Relaxed structures from a DFT study of the midpoint of the slip by 1/6[11-2] on (111) in a random fcc Ag0.917In0.083 alloy

They can include metastable forms and reference structures, such as a clean host or a free molecule. Learned potentials proposed many of the starting structures, and made any amorphous part.

The alloy (Ag66In6), relaxed in r2SCAN with the slip held at 50% of its length:
72
Lattice="8.7672 -5.0618 0 0 10.1235 0 0.7306 0.4218 14.3871" pbc="T T T"
Ag 5.84 -1.683 1.203
Ag 8.741 -1.688 1.21
Ag 1.443 0.827 1.223
Ag 4.391 0.837 1.235
Ag 7.326 0.859 1.227
In 2.918 3.371 1.199
Ag 5.878 3.37 1.197
Ag 8.778 3.377 1.208
Ag 1.45 5.921 1.205
Ag 4.385 5.911 1.182
Ag 7.318 5.894 1.181
Ag 2.913 8.436 1.213
Ag 8.781 -3.379 3.599
Ag 4.377 -0.816 3.605
Ag 7.312 -0.816 3.597
Ag 2.923 1.674 3.605
Ag 5.857 1.686 3.602
Ag 8.765 1.703 3.588
Ag 1.433 4.218 3.579
Ag 4.4 4.196 3.575
Ag 7.325 4.201 3.588
Ag 2.902 6.796 3.555
In 5.864 6.762 3.58
Ag 1.458 9.295 3.599
In 2.907 5.126 5.906
Ag 7.314 -2.514 5.996
Ag 2.919 0.01 5.979
Ag 5.845 0.014 5.985
Ag 8.738 0.015 5.971
Ag 1.443 2.52 5.968
Ag 4.401 2.522 5.964
Ag 7.309 2.537 5.975
Ag 5.872 5.061 5.983
Ag 8.771 5.065 5.984
Ag 1.441 7.631 5.979
Ag 4.389 7.637 6
Ag 5.846 -1.684 8.369
Ag 8.743 -1.683 8.366
Ag 1.436 0.82 8.361
Ag 4.4 0.822 8.353
Ag 7.309 0.845 8.353
In 2.926 3.367 8.374
Ag 5.874 3.375 8.36
Ag 8.757 3.372 8.36
Ag 1.441 5.925 8.379
Ag 4.4 5.928 8.372
Ag 7.303 5.908 8.362
Ag 2.915 8.438 8.367
Ag 8.729 -3.395 10.749
Ag 4.381 -0.877 10.745
Ag 7.31 -0.856 10.728
Ag 5.871 1.685 10.728
Ag 8.778 1.678 10.743
Ag 7.308 4.21 10.743
Ag 5.844 6.747 10.746
Ag 1.424 9.232 10.748
In 2.901 1.609 10.843
Ag 1.457 4.224 10.775
Ag 4.416 4.236 10.758
Ag 2.928 6.747 10.764
Ag 5.095 -2.139 13.202
Ag 8.029 -2.132 13.196
Ag 0.719 0.41 13.212
In 6.601 0.421 13.211
Ag 2.169 2.951 13.231
Ag 5.132 2.957 13.194
Ag 8.067 2.971 13.201
Ag 0.754 5.492 13.211
Ag 3.652 5.486 13.192
Ag 6.573 5.475 13.182
Ag 2.19 8.007 13.212
Ag 3.648 0.384 13.272

The alloy (Ag66In6), relaxed in r2SCAN with the slip held at 50% of its length:
72
Lattice="8.7672 -5.0618 0 0 10.1235 0 -0.7306 0.4218 14.3922" pbc="T T T"
Ag 6.532 -3.763 1.339
Ag 5.105 -1.254 1.342
Ag 8.036 -1.261 1.313
Ag 6.583 1.243 1.33
Ag 0.737 1.26 1.322
Ag 2.185 3.795 1.337
In 8.036 3.787 1.313
Ag 0.756 6.303 1.331
Ag 3.642 6.343 1.349
Ag 2.212 -1.276 1.357
Ag 3.644 1.244 1.385
Ag 5.092 3.827 1.382
In 8.035 -2.941 3.743
Ag 3.659 -0.434 3.736
Ag 6.571 -0.409 3.721
Ag 2.198 2.099 3.709
Ag 5.142 2.089 3.696
Ag 8.047 2.098 3.735
Ag 6.566 4.634 3.74
Ag 0.746 4.662 3.719
Ag 3.647 4.66 3.711
Ag 2.195 7.171 3.737
Ag 5.09 7.181 3.74
Ag 0.749 9.684 3.746
In 3.711 2.93 6.046
Ag 6.566 -2.1 6.135
Ag 2.19 0.389 6.117
Ag 5.133 0.391 6.109
Ag 8.046 0.422 6.103
Ag 6.615 2.949 6.11
Ag 0.734 2.952 6.125
Ag 2.197 5.508 6.106
Ag 5.129 5.507 6.115
Ag 8.04 5.474 6.138
Ag 0.735 8.009 6.117
Ag 3.649 8.014 6.122
Ag 6.577 -3.79 8.505
Ag 5.108 -1.275 8.5
Ag 8.006 -1.268 8.503
Ag 0.715 1.245 8.517
Ag 3.644 1.236 8.488
Ag 6.602 1.251 8.465
Ag 5.139 3.818 8.483
Ag 8.045 3.804 8.495
Ag 0.723 6.358 8.496
Ag 3.665 6.354 8.512
Ag 2.187 8.853 8.502
In 2.143 3.83 8.556
In 5.161 2.076 10.84
Ag 8.025 -2.958 10.887
Ag 5.114 -2.949 10.893
Ag 6.587 -0.455 10.881
Ag 3.638 -0.449 10.886
Ag 2.169 2.085 10.912
Ag 8.076 2.113 10.875
Ag 0.706 4.656 10.921
Ag 3.66 4.666 10.91
Ag 6.588 4.661 10.872
Ag 2.197 7.182 10.892
Ag 0.731 9.696 10.887
Ag 8.04 -4.635 13.24
Ag 6.592 2.941 13.244
Ag 3.651 -2.106 13.286
Ag 6.566 -2.114 13.268
Ag 2.179 0.408 13.295
Ag 5.124 0.389 13.277
Ag 8.03 0.424 13.275
Ag 0.677 2.962 13.269
Ag 2.162 5.525 13.285
Ag 5.106 5.508 13.283
Ag 0.745 8.017 13.27
In 3.59 2.978 13.36

The alloy (Ag66In6), relaxed in r2SCAN with the slip held at 50% of its length:
72
Lattice="8.7672 -5.0618 0 0 10.1235 0 0 -0.8436 14.3848" pbc="T T T"
Ag 7.291 -4.181 1.238
Ag 8.761 -1.671 1.25
Ag 1.465 0.869 1.239
In 0.003 8.411 1.247
Ag 2.932 -1.698 1.26
Ag 5.833 -1.685 1.254
Ag 4.378 0.823 1.274
Ag 7.297 0.808 1.261
Ag 2.905 3.396 1.298
Ag 5.845 3.382 1.286
Ag 1.47 5.882 1.269
Ag 4.382 5.911 1.269
In 8.764 -4.193 3.73
Ag 4.385 -1.693 3.708
Ag 7.298 -1.663 3.708
Ag 2.922 0.836 3.691
Ag 5.863 0.823 3.679
Ag 7.302 3.349 3.738
Ag 1.47 3.41 3.716
Ag 4.389 3.395 3.703
Ag 0.006 5.889 3.727
Ag 2.935 5.903 3.723
Ag 5.835 5.916 3.717
Ag 1.476 8.399 3.739
In 4.439 1.667 6.033
Ag 7.295 -3.365 6.123
Ag 2.92 -0.874 6.1
Ag 5.86 -0.871 6.093
Ag 1.461 1.688 6.116
Ag 7.345 1.68 6.099
Ag 0.006 4.217 6.095
Ag 2.93 4.241 6.097
Ag 5.861 4.244 6.104
Ag 1.47 6.738 6.107
Ag 4.384 6.75 6.104
Ag 0.005 9.269 6.123
Ag 5.84 -2.539 8.486
Ag 8.735 -2.534 8.496
Ag 1.445 -0.019 8.502
Ag 4.374 -0.028 8.47
Ag 7.332 -0.014 8.451
In 2.875 2.563 8.544
Ag 5.867 2.558 8.468
Ag 1.453 5.089 8.489
Ag 4.396 5.091 8.495
Ag 7.31 5.068 8.495
Ag 0.009 7.596 8.48
Ag 2.919 7.587 8.486
In 5.892 0.811 10.817
Ag 8.758 -4.221 10.882
Ag 4.372 -1.717 10.867
Ag 7.314 -1.714 10.873
Ag 2.9 0.817 10.894
Ag 1.435 3.389 10.91
Ag 4.393 3.402 10.892
Ag 7.323 3.394 10.859
Ag 0.033 5.909 10.866
Ag 2.927 5.913 10.876
Ag 5.848 5.911 10.875
Ag 1.457 8.43 10.867
Ag 7.307 1.686 13.246
Ag 8.762 4.229 13.238
Ag 1.472 6.74 13.239
Ag 7.297 -3.363 13.255
Ag 2.906 -0.869 13.258
Ag 5.837 -0.866 13.265
Ag 8.761 -0.842 13.267
Ag 1.423 1.694 13.262
In 4.328 1.708 13.329
Ag 2.907 4.246 13.269
Ag 5.847 4.249 13.261
Ag 4.383 6.748 13.258

The alloy (Ag66In6), relaxed in r2SCAN with the slip held at 50% of its length:
72
Lattice="8.7672 -5.0618 0 0 10.1235 0 0.7306 0.4218 14.3898" pbc="T T T"
Ag 5.837 -1.687 1.238
Ag 8.762 -1.681 1.234
Ag 7.301 0.814 1.239
Ag 1.472 0.851 1.239
In 8.769 3.363 1.237
Ag 1.473 5.891 1.243
Ag 4.377 5.919 1.245
Ag 7.285 5.927 1.235
Ag 2.935 8.431 1.243
Ag 4.381 0.824 1.259
Ag 2.9 3.394 1.279
Ag 5.836 3.386 1.259
Ag 4.39 -0.855 3.627
Ag 7.301 -0.84 3.628
Ag 2.949 1.685 3.627
Ag 5.857 1.653 3.581
Ag 8.77 1.678 3.643
Ag 1.475 4.247 3.635
Ag 4.375 4.234 3.602
Ag 7.29 4.211 3.638
Ag 5.819 6.748 3.628
Ag 2.923 6.753 3.635
In 8.775 -3.358 3.672
Ag 1.491 9.276 3.665
In 5.162 2.924 5.998
Ag 5.113 -2.113 6.09
Ag 8.035 -2.087 6.124
Ag 0.742 0.414 6.123
Ag 3.641 0.385 6.083
Ag 6.587 0.4 6.076
Ag 2.181 2.948 6.092
Ag 8.086 2.957 6.089
Ag 0.738 5.485 6.084
Ag 3.658 5.497 6.069
Ag 6.595 5.508 6.093
Ag 2.205 8.003 6.095
Ag 8.059 1.248 8.439
Ag 6.597 3.819 8.45
Ag 8.039 -3.789 8.486
Ag 3.65 -1.269 8.477
Ag 6.569 -1.27 8.474
Ag 2.177 1.247 8.49
Ag 5.102 1.239 8.453
Ag 0.702 3.795 8.487
In 3.609 3.828 8.521
Ag 2.184 6.355 8.476
Ag 5.124 6.355 8.482
Ag 0.742 8.859 8.476
In 6.623 2.075 10.804
Ag 8.052 4.659 10.849
Ag 6.577 -2.946 10.865
Ag 8.046 -0.453 10.865
Ag 2.188 -0.427 10.86
Ag 5.103 -0.449 10.853
Ag 0.72 2.106 10.871
Ag 3.631 2.084 10.879
Ag 2.17 4.655 10.896
Ag 5.125 4.67 10.874
Ag 0.761 7.171 10.856
Ag 3.658 7.178 10.865
Ag 5.112 -2.107 13.246
Ag 8.028 -2.105 13.249
Ag 0.722 0.434 13.231
Ag 3.64 0.398 13.25
Ag 8.037 2.951 13.232
Ag 6.575 5.516 13.247
Ag 2.197 8.006 13.227
Ag 6.572 0.396 13.255
Ag 2.156 2.955 13.256
In 5.064 2.981 13.31
Ag 0.725 5.482 13.254
Ag 3.635 5.513 13.253

The alloy (Ag66In6), relaxed in r2SCAN with the slip held at 50% of its length:
72
Lattice="8.7672 -5.0618 0 0 10.1235 0 -0.7306 0.4218 14.3837" pbc="T T T"
Ag 7.286 -4.198 1.217
Ag 2.941 -1.695 1.229
Ag 5.838 -1.688 1.228
Ag 1.474 0.85 1.223
Ag 7.295 0.818 1.236
Ag -0.005 3.386 1.218
Ag 1.471 5.893 1.234
Ag 4.379 5.916 1.241
In 0.001 8.424 1.216
Ag 4.382 0.826 1.259
Ag 2.9 3.393 1.272
Ag 5.833 3.385 1.257
Ag 4.389 -0.857 3.61
Ag 7.296 -0.832 3.617
In 0 1.701 3.634
Ag 2.938 1.678 3.611
Ag 5.859 1.673 3.603
Ag 1.466 4.247 3.627
Ag 4.384 4.232 3.609
Ag 7.296 4.213 3.629
Ag 0.006 6.738 3.634
Ag 2.93 6.749 3.621
Ag 5.828 6.753 3.618
Ag 1.487 9.26 3.632
Ag 4.384 -2.532 5.995
Ag 7.292 -2.529 6.028
Ag 2.931 -0.03 6.004
Ag 5.863 -0.033 5.993
Ag 1.463 2.528 6.013
In 4.431 2.515 5.99
Ag 7.35 2.528 6.002
Ag -0.007 5.068 6.013
Ag 2.929 5.087 5.988
Ag 5.857 5.08 6.007
Ag 1.473 7.589 6.009
Ag 0.011 10.111 6.022
Ag 6.607 1.246 8.421
Ag 6.58 -3.792 8.469
Ag 5.112 -1.283 8.452
Ag 8.001 -1.263 8.472
Ag 3.639 1.234 8.452
Ag 0.715 1.253 8.471
In 2.148 3.83 8.468
Ag 5.139 3.822 8.455
Ag 8.048 3.806 8.457
Ag 3.662 6.349 8.461
Ag 0.714 6.362 8.465
Ag 2.188 8.853 8.46
Ag 5.115 -2.951 10.849
Ag 3.642 -0.453 10.842
In 5.164 2.072 10.784
Ag 8.066 2.114 10.843
Ag 6.593 4.661 10.839
Ag 2.196 7.179 10.85
Ag 0.73 9.699 10.843
Ag 8.028 -2.955 10.854
Ag 6.581 -0.452 10.851
Ag 2.169 2.092 10.858
Ag 0.71 4.652 10.871
Ag 3.658 4.665 10.856
Ag 8.032 -4.628 13.211
Ag 3.653 -2.11 13.233
Ag 6.568 -2.102 13.227
Ag 2.179 0.399 13.233
Ag 5.107 0.399 13.245
Ag 8.031 0.421 13.237
Ag 0.693 2.956 13.232
Ag 6.571 2.953 13.219
Ag 2.177 5.512 13.238
Ag 5.114 5.516 13.234
Ag 0.739 8.008 13.209
In 3.599 2.973 13.3

The alloy (Ag66In6), relaxed in r2SCAN with the slip held at 50% of its length:
72
Lattice="8.7672 -5.0618 0 0 10.1235 0 0 -0.8436 14.3837" pbc="T T T"
Ag 7.284 -4.201 1.209
Ag 2.94 -1.693 1.218
Ag 5.837 -1.687 1.214
Ag 8.763 -1.675 1.209
Ag 4.382 0.826 1.237
Ag 7.297 0.818 1.219
Ag 1.47 0.851 1.208
Ag 5.833 3.388 1.24
Ag 1.471 5.893 1.225
Ag 4.378 5.917 1.227
In 0.001 8.418 1.206
Ag 2.904 3.393 1.252
Ag 5.828 -3.369 3.61
Ag 1.483 -0.861 3.619
Ag 4.389 -0.855 3.601
Ag 7.296 -0.831 3.603
In -0.001 1.705 3.622
Ag 2.934 1.674 3.588
Ag 5.863 1.669 3.576
Ag 1.471 4.244 3.608
Ag 4.385 4.236 3.591
Ag 7.297 4.211 3.619
Ag 0.004 6.737 3.619
Ag 2.93 6.749 3.614
In 4.434 2.513 5.933
Ag 4.387 -2.531 5.989
Ag 7.299 -2.526 6.018
Ag 0.005 -0.011 6.013
Ag 2.922 -0.032 5.991
Ag 5.861 -0.031 5.979
Ag 1.465 2.53 6.01
Ag 7.342 2.529 5.986
Ag 0.006 5.058 5.982
Ag 2.93 5.086 5.987
Ag 5.86 5.082 5.997
Ag 1.466 7.589 5.987
Ag 7.332 0.841 8.325
Ag 7.307 -4.224 8.397
Ag 2.922 -1.692 8.37
Ag 5.848 -1.699 8.375
Ag 8.744 -1.698 8.391
Ag 1.447 0.812 8.391
Ag 4.372 0.818 8.355
Ag 5.859 3.391 8.377
Ag 1.454 5.948 8.365
Ag 4.394 5.942 8.385
Ag 0 8.438 8.37
In 2.875 3.417 8.45
Ag 4.373 -1.724 10.826
Ag 7.314 -1.73 10.847
Ag 0 0.842 10.842
Ag 2.909 0.827 10.835
In 5.892 0.801 10.761
Ag 7.32 3.406 10.82
Ag 0.023 5.916 10.82
Ag 2.919 5.917 10.836
Ag 5.845 5.91 10.841
Ag 1.46 8.442 10.814
Ag 1.435 3.377 10.886
Ag 4.395 3.4 10.856
Ag 7.301 -3.371 13.224
Ag 2.907 -0.864 13.214
Ag 5.837 -0.868 13.224
Ag 8.761 -0.84 13.23
Ag 1.425 1.689 13.225
Ag 7.302 1.688 13.201
Ag 2.907 4.249 13.233
Ag 5.845 4.25 13.221
Ag 8.762 4.229 13.198
Ag 1.469 6.744 13.193
Ag 4.38 6.749 13.222
In 4.333 1.705 13.278

The alloy (Ag66In6), relaxed in r2SCAN with the slip held at 50% of its length:
72
Lattice="8.7672 -5.0618 0 0 10.1235 0 0.7306 0.4218 14.3921" pbc="T T T"
Ag 5.838 -1.686 1.198
Ag 8.758 -1.675 1.195
Ag 1.47 0.849 1.193
Ag 4.379 0.826 1.224
Ag 7.299 0.819 1.204
Ag 2.899 3.391 1.237
Ag 5.838 3.387 1.223
In 8.772 3.362 1.19
Ag 1.474 5.892 1.209
Ag 4.379 5.915 1.207
Ag 7.282 5.925 1.187
Ag 2.941 8.427 1.207
In 8.766 -3.36 3.607
Ag 4.39 -0.856 3.588
Ag 7.294 -0.83 3.59
Ag 2.932 1.676 3.574
Ag 5.866 1.667 3.558
Ag 8.774 1.678 3.605
Ag 1.468 4.245 3.594
Ag 4.385 4.235 3.571
Ag 7.296 4.213 3.603
Ag 2.928 6.748 3.597
Ag 5.828 6.756 3.592
Ag 1.485 9.261 3.608
In 4.436 2.504 5.916
Ag 7.297 -2.522 5.999
Ag 2.924 -0.032 5.978
Ag 5.863 -0.028 5.972
Ag 8.772 0.001 5.971
Ag 1.462 2.534 5.995
Ag 7.343 2.528 5.974
Ag 8.775 5.049 5.997
Ag 2.927 5.085 5.967
Ag 5.858 5.085 5.977
Ag 1.468 7.587 5.978
Ag 4.385 7.59 5.977
Ag 7.329 0.831 8.332
Ag 5.838 -1.693 8.36
Ag 8.735 -1.688 8.37
Ag 1.443 0.822 8.375
Ag 4.372 0.814 8.353
In 2.876 3.409 8.427
Ag 5.871 3.399 8.35
Ag 8.778 3.377 8.359
Ag 1.452 5.935 8.357
Ag 4.398 5.931 8.37
Ag 7.311 5.912 8.366
Ag 2.919 8.429 8.359
Ag 4.359 -0.874 10.748
In 5.883 1.649 10.705
Ag 8.806 1.694 10.744
Ag 7.339 4.249 10.734
Ag 2.931 6.747 10.746
Ag 5.851 6.76 10.748
Ag 1.46 9.271 10.747
Ag 8.756 -3.369 10.76
Ag 7.312 -0.863 10.752
Ag 2.882 1.652 10.776
Ag 1.437 4.23 10.79
Ag 4.403 4.239 10.774
Ag 5.111 -2.113 13.209
Ag 8.027 -2.099 13.208
Ag 0.724 0.435 13.182
Ag 3.63 0.392 13.219
Ag 6.57 0.406 13.223
Ag 2.151 2.953 13.22
Ag 8.046 2.957 13.191
Ag 0.721 5.487 13.219
Ag 3.628 5.503 13.212
Ag 6.578 5.513 13.199
Ag 2.2 8.002 13.181
In 5.075 2.984 13.279
